Relaxed point defects in Zr3Zn3N (Fd-3m)

Each is one defect in a periodic cell, named by the atoms that it adds and removes. Nearby atoms may have rearranged, and its site needn't be the most stable one. Unless it was free, the lattice is the bulk crystal's, which may come from another functional.

One interstitial O atom (N16OZn48Zr48), relaxed in PBEsol with the lattice free:
113
Lattice="0 0 -11.9851 11.9851 0 0 0 -11.9851 0" pbc="T T T"
N 6.016 -11.965 -11.959
N 2.962 -3.033 -11.959
Zn 2.437 -11.44 -11.434
Zn 0.525 -9.527 -11.447
Zn 8.454 -5.471 -11.447
Zn 6.541 -3.558 -11.434
Zr 10.482 -7.499 -11.226
Zr 4.489 -1.506 -11.228
Zr 5.227 -10.498 -10.492
Zr 9.728 -10.502 -10.496
Zr 7.478 -8.253 -10.496
Zr 1.5 -6.745 -10.496
Zr 3.751 -4.5 -10.492
Zr 11.236 -4.496 -10.496
Zr 1.495 -2.244 -10.492
Zr 7.483 -0.769 -10.492
Zr 4.489 -7.499 -9.732
Zr 10.482 -1.506 -9.732
Zn 0.525 -11.453 -9.521
Zn 2.45 -9.527 -9.521
Zn 6.528 -5.471 -9.521
Zn 8.454 -3.545 -9.521
N 5.987 -8.995 -8.989
Zn 11.977 -8.995 -8.989
N 2.991 -6.003 -8.989
Zn 8.986 -6.003 -8.989
Zn 5.988 -3.005 -8.983
N 11.978 -3.005 -8.989
Zn 2.99 -0.008 -8.983
N 8.986 -0.008 -8.989
Zn 9.515 -8.465 -8.46
Zn 11.448 -6.533 -8.46
Zn 3.529 -2.466 -8.459
Zn 5.449 -0.547 -8.459
Zr 7.478 -10.502 -8.247
Zr 1.5 -4.496 -8.247
Zr 10.482 -11.232 -7.493
Zr 4.489 -9.738 -7.493
Zr 2.229 -7.499 -7.493
Zr 6.749 -7.499 -7.493
Zr 4.489 -5.26 -7.493
Zr 10.482 -3.766 -7.493
Zr 0.735 -1.506 -7.493
Zr 8.243 -1.506 -7.493
Zr 1.5 -10.502 -6.739
Zr 7.478 -4.496 -6.739
Zn 11.448 -8.465 -6.527
Zn 9.515 -6.533 -6.527
Zn 5.449 -2.466 -6.527
Zn 3.529 -0.547 -6.527
N 2.991 -8.995 -5.997
Zn 8.986 -8.995 -5.998
N 5.987 -6.003 -5.997
Zn 11.977 -6.003 -5.998
Zn 2.99 -3.005 -6.003
N 8.986 -3.005 -5.997
Zn 5.988 -0.008 -6.003
N 11.978 -0.008 -5.997
Zn 8.454 -11.453 -5.465
Zn 6.528 -9.527 -5.465
Zn 2.45 -5.471 -5.465
Zn 0.525 -3.545 -5.465
Zr 4.489 -7.499 -5.254
Zr 10.482 -1.506 -5.254
Zr 3.751 -10.498 -4.494
Zr 11.236 -10.502 -4.49
Zr 1.5 -8.253 -4.49
Zr 7.478 -6.745 -4.49
Zr 5.227 -4.5 -4.494
Zr 9.728 -4.496 -4.49
Zr 7.483 -2.244 -4.494
Zr 1.495 -0.769 -4.494
Zr 10.482 -7.499 -3.761
Zr 4.489 -1.506 -3.758
Zn 6.541 -11.44 -3.552
Zn 2.437 -3.558 -3.552
Zn 8.454 -9.527 -3.539
Zn 0.525 -5.471 -3.539
N 2.962 -11.965 -3.027
Zn 5.988 -8.989 -2.999
N 11.978 -8.995 -2.999
Zn 2.99 -6.009 -2.999
N 8.986 -6.003 -2.999
N 6.016 -3.033 -3.027
Zn 11.972 -3.005 -2.999
Zn 8.992 -0.008 -2.999
Zn 3.529 -8.465 -2.461
Zn 5.449 -6.533 -2.461
Zn 9.516 -2.466 -2.461
Zn 11.447 -0.546 -2.461
Zr 1.495 -10.498 -2.238
Zr 7.483 -4.5 -2.238
Zr 4.489 -11.234 -1.501
Zr 10.482 -9.738 -1.501
Zr 0.735 -7.499 -1.501
Zr 8.243 -7.499 -1.501
Zr 10.482 -5.26 -1.501
Zr 4.489 -3.764 -1.501
Zr 2.232 -1.506 -1.501
O 4.489 -1.506 -1.501
Zr 6.747 -1.506 -1.501
Zr 7.483 -10.498 -0.763
Zr 1.495 -4.5 -0.763
Zn 5.449 -8.465 -0.541
Zn 3.529 -6.533 -0.541
Zn 11.447 -2.466 -0.541
Zn 9.516 -0.546 -0.541
Zn 2.99 -8.989 -0.002
N 8.986 -8.995 -0.002
Zn 5.988 -6.009 -0.002
N 11.978 -6.003 -0.002
Zn 8.992 -3.005 -0.002
Zn 11.972 -0.008 -0.002
